Relaxed structures from a DFT study of EtOH adsorbed on bare Ir(111)

They can include metastable forms and reference structures, such as a clean host or a free molecule. Learned potentials proposed many of the starting structures, and made any amorphous part.

A slab (C2H6Ir64O), relaxed in r2SCAN+rVV10 with the first 32 atoms held:
73
Lattice="10.8437 0 0 -5.4218 9.3909 0 0 0 28" pbc="T T F"
Ir 0 1.565 5
Ir 2.711 1.565 5
Ir 5.422 1.565 5
Ir 8.133 1.565 5
Ir -1.355 3.913 5
Ir 1.355 3.913 5
Ir 4.066 3.913 5
Ir 6.777 3.913 5
Ir -2.711 6.261 5
Ir 0 6.261 5
Ir 2.711 6.261 5
Ir 5.422 6.261 5
Ir -4.066 8.608 5
Ir -1.355 8.608 5
Ir 1.355 8.608 5
Ir 4.066 8.608 5
Ir 1.355 0.783 7.213
Ir 4.066 0.783 7.213
Ir 6.777 0.783 7.213
Ir 9.488 0.783 7.213
Ir 0 3.13 7.213
Ir 2.711 3.13 7.213
Ir 5.422 3.13 7.213
Ir 8.133 3.13 7.213
Ir -1.355 5.478 7.213
Ir 1.355 5.478 7.213
Ir 4.066 5.478 7.213
Ir 6.777 5.478 7.213
Ir -2.711 7.826 7.213
Ir 0 7.826 7.213
Ir 2.711 7.826 7.213
Ir 5.422 7.826 7.213
Ir -1.35 2.345 9.388
Ir 1.362 2.345 9.392
Ir 4.072 2.344 9.392
Ir 6.784 2.344 9.39
Ir -2.704 4.701 9.412
Ir 0.003 4.696 9.392
Ir 2.716 4.691 9.391
Ir 5.429 4.693 9.391
Ir -4.052 7.035 9.413
Ir -1.355 7.039 9.412
Ir 1.362 7.041 9.386
Ir 4.073 7.04 9.39
Ir -5.415 9.387 9.39
Ir -2.705 9.385 9.392
Ir 0.009 9.388 9.384
Ir 2.717 9.386 9.39
Ir 0.004 1.562 11.563
Ir 2.717 1.562 11.565
Ir 5.426 1.559 11.563
Ir 8.139 1.56 11.563
Ir -1.338 3.894 11.56
Ir 1.361 3.91 11.566
Ir 4.068 3.908 11.563
Ir 6.769 3.897 11.56
Ir -2.711 6.252 11.619
Ir 0.026 6.256 11.562
Ir 2.715 6.259 11.563
Ir 5.407 6.256 11.56
Ir -4.067 8.621 11.562
Ir -1.345 8.623 11.561
Ir 1.361 8.606 11.564
Ir 4.071 8.606 11.563
O -2.614 6.392 13.857
H -1.866 7.008 13.912
H 6.759 4.143 14.07
H -1.626 4.579 14.162
C -2.334 5.231 14.693
C 7.218 4.525 14.991
H 6.504 5.194 15.473
H 7.409 3.67 15.641
H -1.858 5.604 15.603

A slab (C2H6Ir64O), relaxed in r2SCAN+rVV10 with the first 32 atoms held:
73
Lattice="10.8437 0 0 -5.4218 9.3909 0 0 0 28" pbc="T T F"
Ir 0 1.565 5
Ir 2.711 1.565 5
Ir 5.422 1.565 5
Ir 8.133 1.565 5
Ir -1.355 3.913 5
Ir 1.355 3.913 5
Ir 4.066 3.913 5
Ir 6.777 3.913 5
Ir -2.711 6.261 5
Ir 0 6.261 5
Ir 2.711 6.261 5
Ir 5.422 6.261 5
Ir -4.066 8.608 5
Ir -1.355 8.608 5
Ir 1.355 8.608 5
Ir 4.066 8.608 5
Ir 1.355 0.783 7.213
Ir 4.066 0.783 7.213
Ir 6.777 0.783 7.213
Ir 9.488 0.783 7.213
Ir 0 3.13 7.213
Ir 2.711 3.13 7.213
Ir 5.422 3.13 7.213
Ir 8.133 3.13 7.213
Ir -1.355 5.478 7.213
Ir 1.355 5.478 7.213
Ir 4.066 5.478 7.213
Ir 6.777 5.478 7.213
Ir -2.711 7.826 7.213
Ir 0 7.826 7.213
Ir 2.711 7.826 7.213
Ir 5.422 7.826 7.213
Ir -1.349 2.344 9.388
Ir 1.361 2.346 9.389
Ir 4.072 2.346 9.392
Ir 6.783 2.344 9.392
Ir -2.703 4.693 9.391
Ir 0.005 4.702 9.414
Ir 2.713 4.695 9.392
Ir 5.427 4.691 9.391
Ir -4.059 7.039 9.391
Ir -1.341 7.037 9.411
Ir 1.357 7.038 9.412
Ir 4.074 7.041 9.384
Ir -5.416 9.387 9.39
Ir -2.705 9.388 9.389
Ir 0.007 9.385 9.391
Ir 2.719 9.388 9.385
Ir 0.005 1.562 11.563
Ir 2.715 1.562 11.563
Ir 5.428 1.563 11.565
Ir 8.138 1.561 11.564
Ir -1.36 3.895 11.558
Ir 1.371 3.895 11.561
Ir 4.071 3.911 11.566
Ir 6.78 3.907 11.563
Ir -2.726 6.252 11.563
Ir 0 6.253 11.619
Ir 2.737 6.255 11.563
Ir 5.424 6.259 11.562
Ir -4.063 8.607 11.563
Ir -1.356 8.624 11.561
Ir 1.367 8.623 11.56
Ir 4.072 8.606 11.564
O 0.166 6.264 13.855
H 1.081 6.581 13.913
H -2.515 6.167 14.071
H -0.868 8.05 14.16
C -0.68 7.107 14.692
C -1.953 6.37 14.993
H -1.753 5.418 15.485
H -2.588 6.984 15.634
H -0.112 7.321 15.601

A slab (C2H6Ir64O), relaxed in r2SCAN+rVV10 with the first 32 atoms held:
73
Lattice="10.8437 0 0 -5.4218 9.3909 0 0 0 28" pbc="T T F"
Ir 0 1.565 5
Ir 2.711 1.565 5
Ir 5.422 1.565 5
Ir 8.133 1.565 5
Ir -1.355 3.913 5
Ir 1.355 3.913 5
Ir 4.066 3.913 5
Ir 6.777 3.913 5
Ir -2.711 6.261 5
Ir 0 6.261 5
Ir 2.711 6.261 5
Ir 5.422 6.261 5
Ir -4.066 8.608 5
Ir -1.355 8.608 5
Ir 1.355 8.608 5
Ir 4.066 8.608 5
Ir 1.355 0.783 7.213
Ir 4.066 0.783 7.213
Ir 6.777 0.783 7.213
Ir 9.488 0.783 7.213
Ir 0 3.13 7.213
Ir 2.711 3.13 7.213
Ir 5.422 3.13 7.213
Ir 8.133 3.13 7.213
Ir -1.355 5.478 7.213
Ir 1.355 5.478 7.213
Ir 4.066 5.478 7.213
Ir 6.777 5.478 7.213
Ir -2.711 7.826 7.213
Ir 0 7.826 7.213
Ir 2.711 7.826 7.213
Ir 5.422 7.826 7.213
Ir -1.349 2.342 9.386
Ir 1.361 2.342 9.386
Ir 4.073 2.345 9.392
Ir 6.783 2.345 9.393
Ir -2.702 4.693 9.392
Ir 0.005 4.697 9.412
Ir 2.712 4.693 9.393
Ir 5.427 4.691 9.392
Ir -4.06 7.04 9.389
Ir -1.342 7.035 9.412
Ir 1.352 7.036 9.414
Ir 4.071 7.04 9.389
Ir -5.416 9.388 9.39
Ir -2.705 9.387 9.389
Ir 0.006 9.386 9.392
Ir 2.717 9.388 9.389
Ir 0.005 1.562 11.564
Ir 2.714 1.563 11.563
Ir 5.428 1.564 11.565
Ir 8.139 1.563 11.564
Ir -1.362 3.896 11.562
Ir 1.372 3.893 11.563
Ir 4.071 3.91 11.566
Ir 6.782 3.908 11.565
Ir -2.726 6.253 11.561
Ir 0.007 6.262 11.616
Ir 2.735 6.256 11.56
Ir 5.426 6.259 11.563
Ir -4.062 8.606 11.563
Ir -1.356 8.626 11.561
Ir 1.366 8.622 11.56
Ir 4.072 8.605 11.563
O 0.076 6.16 13.828
H 0.123 5.201 13.971
H -1.959 6.295 14.264
H -0.996 7.774 14.415
C -1.009 6.704 14.629
C -0.771 6.399 16.085
H -0.775 5.322 16.268
H 0.182 6.81 16.419
H -1.57 6.84 16.683

A slab (C2H6Ir64O), relaxed in r2SCAN+rVV10 with the first 32 atoms held:
73
Lattice="10.8437 0 0 -5.4218 9.3909 0 0 0 28" pbc="T T F"
Ir 0 1.565 5
Ir 2.711 1.565 5
Ir 5.422 1.565 5
Ir 8.133 1.565 5
Ir -1.355 3.913 5
Ir 1.355 3.913 5
Ir 4.066 3.913 5
Ir 6.777 3.913 5
Ir -2.711 6.261 5
Ir 0 6.261 5
Ir 2.711 6.261 5
Ir 5.422 6.261 5
Ir -4.066 8.608 5
Ir -1.355 8.608 5
Ir 1.355 8.608 5
Ir 4.066 8.608 5
Ir 1.355 0.783 7.213
Ir 4.066 0.783 7.213
Ir 6.777 0.783 7.213
Ir 9.488 0.783 7.213
Ir 0 3.13 7.213
Ir 2.711 3.13 7.213
Ir 5.422 3.13 7.213
Ir 8.133 3.13 7.213
Ir -1.355 5.478 7.213
Ir 1.355 5.478 7.213
Ir 4.066 5.478 7.213
Ir 6.777 5.478 7.213
Ir -2.711 7.826 7.213
Ir 0 7.826 7.213
Ir 2.711 7.826 7.213
Ir 5.422 7.826 7.213
Ir -1.349 2.344 9.388
Ir 1.361 2.344 9.387
Ir 4.072 2.345 9.392
Ir 6.783 2.345 9.392
Ir -2.703 4.693 9.392
Ir 0.006 4.7 9.414
Ir 2.714 4.694 9.392
Ir 5.427 4.691 9.392
Ir -4.061 7.04 9.388
Ir -1.342 7.035 9.412
Ir 1.356 7.037 9.411
Ir 4.073 7.041 9.386
Ir -5.415 9.387 9.39
Ir -2.705 9.387 9.389
Ir 0.006 9.385 9.392
Ir 2.717 9.387 9.387
Ir 0.006 1.561 11.563
Ir 2.715 1.562 11.563
Ir 5.428 1.563 11.564
Ir 8.138 1.56 11.564
Ir -1.362 3.896 11.559
Ir 1.375 3.893 11.562
Ir 4.072 3.91 11.567
Ir 6.78 3.909 11.565
Ir -2.726 6.257 11.561
Ir 0.002 6.257 11.618
Ir 2.735 6.255 11.562
Ir 5.425 6.259 11.563
Ir -4.063 8.606 11.563
Ir -1.357 8.625 11.561
Ir 1.365 8.621 11.558
Ir 4.071 8.605 11.563
O 0.115 6.334 13.84
H -1.289 3.966 14.106
H 0.887 5.791 14.058
H -1.876 6.389 14.232
C -0.984 6.009 14.737
C -1.082 4.535 15.022
H -0.16 4.147 15.462
H -0.823 6.592 15.648
H -1.899 4.347 15.721

A slab (C2H6Ir64O), relaxed in r2SCAN+rVV10 with the first 32 atoms held:
73
Lattice="10.8437 0 0 -5.4218 9.3909 0 0 0 28" pbc="T T F"
Ir 0 1.565 5
Ir 2.711 1.565 5
Ir 5.422 1.565 5
Ir 8.133 1.565 5
Ir -1.355 3.913 5
Ir 1.355 3.913 5
Ir 4.066 3.913 5
Ir 6.777 3.913 5
Ir -2.711 6.261 5
Ir 0 6.261 5
Ir 2.711 6.261 5
Ir 5.422 6.261 5
Ir -4.066 8.608 5
Ir -1.355 8.608 5
Ir 1.355 8.608 5
Ir 4.066 8.608 5
Ir 1.355 0.783 7.213
Ir 4.066 0.783 7.213
Ir 6.777 0.783 7.213
Ir 9.488 0.783 7.213
Ir 0 3.13 7.213
Ir 2.711 3.13 7.213
Ir 5.422 3.13 7.213
Ir 8.133 3.13 7.213
Ir -1.355 5.478 7.213
Ir 1.355 5.478 7.213
Ir 4.066 5.478 7.213
Ir 6.777 5.478 7.213
Ir -2.711 7.826 7.213
Ir 0 7.826 7.213
Ir 2.711 7.826 7.213
Ir 5.422 7.826 7.213
Ir -1.35 2.344 9.392
Ir 1.362 2.342 9.387
Ir 4.072 2.344 9.388
Ir 6.783 2.345 9.392
Ir -2.706 4.691 9.391
Ir 0.008 4.693 9.392
Ir 2.716 4.702 9.413
Ir 5.424 4.694 9.393
Ir -4.061 7.04 9.388
Ir -1.349 7.04 9.389
Ir 1.369 7.037 9.413
Ir 4.066 7.038 9.411
Ir -5.414 9.388 9.386
Ir -2.705 9.387 9.389
Ir 0.005 9.388 9.387
Ir 2.717 9.385 9.391
Ir 0.005 1.561 11.564
Ir 2.715 1.561 11.564
Ir 5.426 1.562 11.563
Ir 8.138 1.563 11.566
Ir -1.352 3.907 11.565
Ir 1.352 3.896 11.559
Ir 4.083 3.894 11.561
Ir 6.782 3.91 11.566
Ir -2.707 6.259 11.562
Ir -0.016 6.254 11.561
Ir 2.716 6.252 11.618
Ir 5.446 6.256 11.559
Ir -4.062 8.606 11.563
Ir -1.351 8.607 11.562
Ir 1.355 8.627 11.563
Ir 4.075 8.622 11.56
O 2.834 6.326 13.84
H 2.743 7.267 14.049
H 0.079 6.285 14.097
H 1.891 4.574 14.241
C 2.002 5.54 14.739
C 0.673 6.19 15.015
H 0.795 7.187 15.447
H 2.585 5.396 15.652
H 0.103 5.58 15.719

A slab (C2H6Ir64O), relaxed in rev-vdW-DF2 with the first 32 atoms held:
73
Lattice="10.9141 0 0 -5.4571 9.4519 0 0 0 28.182" pbc="T T F"
Ir 0 1.575 5.033
Ir 2.729 1.575 5.033
Ir 5.457 1.575 5.033
Ir 8.186 1.575 5.033
Ir -1.364 3.938 5.033
Ir 1.364 3.938 5.033
Ir 4.092 3.938 5.033
Ir 6.821 3.938 5.033
Ir -2.729 6.302 5.033
Ir 0 6.302 5.033
Ir 2.729 6.302 5.033
Ir 5.457 6.302 5.033
Ir -4.092 8.664 5.033
Ir -1.364 8.664 5.033
Ir 1.364 8.664 5.033
Ir 4.092 8.664 5.033
Ir 1.364 0.788 7.26
Ir 4.092 0.788 7.26
Ir 6.821 0.788 7.26
Ir 9.55 0.788 7.26
Ir 0 3.15 7.26
Ir 2.729 3.15 7.26
Ir 5.457 3.15 7.26
Ir 8.186 3.15 7.26
Ir -1.364 5.514 7.26
Ir 1.364 5.514 7.26
Ir 4.092 5.514 7.26
Ir 6.821 5.514 7.26
Ir -2.729 7.877 7.26
Ir 0 7.877 7.26
Ir 2.729 7.877 7.26
Ir 5.457 7.877 7.26
Ir -1.359 2.36 9.449
Ir 1.369 2.362 9.45
Ir 4.099 7.088 9.446
Ir -2.724 9.449 9.449
Ir 2.735 9.449 9.447
Ir 4.098 2.361 9.453
Ir 6.826 2.36 9.453
Ir -2.723 4.724 9.452
Ir 0.004 4.734 9.473
Ir 2.731 4.726 9.453
Ir 5.461 4.723 9.452
Ir -4.087 7.086 9.452
Ir -1.351 7.083 9.471
Ir 1.365 7.084 9.471
Ir -5.452 9.448 9.451
Ir 0.006 9.447 9.452
Ir 0.004 1.573 11.639
Ir 2.731 1.574 11.639
Ir 5.461 1.574 11.64
Ir 8.19 1.572 11.64
Ir -1.37 3.922 11.633
Ir 1.377 3.922 11.636
Ir 4.096 3.937 11.641
Ir 6.823 3.934 11.639
Ir -2.745 6.294 11.637
Ir 2.752 6.297 11.638
Ir 5.458 6.3 11.638
Ir -4.09 8.664 11.639
Ir -1.366 8.68 11.636
Ir 1.375 8.679 11.635
Ir 4.097 8.663 11.639
Ir -0.003 6.295 11.691
O 0.186 6.328 13.961
H 1.099 6.69 13.986
H -2.501 6.155 14.202
H -0.907 8.096 14.252
C -0.681 7.16 14.798
C -1.933 6.387 15.122
H -1.698 5.44 15.627
H -0.107 7.408 15.705
H -2.585 6.993 15.768

A slab (C2H6Ir64O), relaxed in vdW-DF2 with the first 32 atoms held:
73
Lattice="11.2731 0 0 -5.6365 9.7628 0 0 0 29.1088" pbc="T T F"
Ir 0 1.627 5.198
Ir 2.818 1.627 5.198
Ir 5.637 1.627 5.198
Ir 8.455 1.627 5.198
Ir -1.409 4.068 5.198
Ir 1.409 4.068 5.198
Ir 4.227 4.068 5.198
Ir 7.045 4.068 5.198
Ir -2.818 6.509 5.198
Ir 0 6.509 5.198
Ir 2.818 6.509 5.198
Ir 5.637 6.509 5.198
Ir -4.227 8.949 5.198
Ir -1.409 8.949 5.198
Ir 1.409 8.949 5.198
Ir 4.227 8.949 5.198
Ir 1.409 0.814 7.499
Ir 4.227 0.814 7.499
Ir 7.045 0.814 7.499
Ir 9.864 0.814 7.499
Ir 0 3.254 7.499
Ir 2.818 3.254 7.499
Ir 5.637 3.254 7.499
Ir 8.455 3.254 7.499
Ir -1.409 5.695 7.499
Ir 1.409 5.695 7.499
Ir 4.227 5.695 7.499
Ir 7.045 5.695 7.499
Ir -2.818 8.136 7.499
Ir 0 8.136 7.499
Ir 2.818 8.136 7.499
Ir 5.637 8.136 7.499
Ir 2.819 -0.001 9.754
Ir -1.407 2.439 9.755
Ir 1.41 2.44 9.755
Ir 4.23 2.441 9.759
Ir 7.047 2.44 9.759
Ir -2.815 4.881 9.757
Ir 0.001 4.891 9.782
Ir 2.816 4.883 9.759
Ir 5.637 4.879 9.758
Ir -4.225 7.321 9.756
Ir -1.399 7.318 9.779
Ir 1.406 7.319 9.781
Ir 4.231 7.323 9.751
Ir -5.635 9.761 9.757
Ir 0.003 9.76 9.758
Ir 2.822 9.762 9.753
Ir 0.002 1.626 12.021
Ir 2.819 1.625 12.021
Ir 5.639 1.626 12.022
Ir 8.457 1.625 12.022
Ir 1.422 4.049 12.017
Ir -1.418 4.051 12.015
Ir 4.229 4.067 12.024
Ir 7.046 4.065 12.021
Ir -2.839 6.502 12.016
Ir 2.843 6.506 12.019
Ir 5.636 6.509 12.02
Ir -4.226 8.949 12.02
Ir 4.229 8.948 12.021
Ir -1.415 8.969 12.017
Ir 1.419 8.967 12.017
Ir -0.006 6.504 12.074
O 0.182 6.482 14.499
H 1.103 6.795 14.558
H -2.507 6.332 14.839
H -0.887 8.258 14.888
C -0.662 7.318 15.4
C -1.923 6.541 15.739
H -1.679 5.593 16.222
H -0.064 7.527 16.289
H -2.544 7.134 16.414
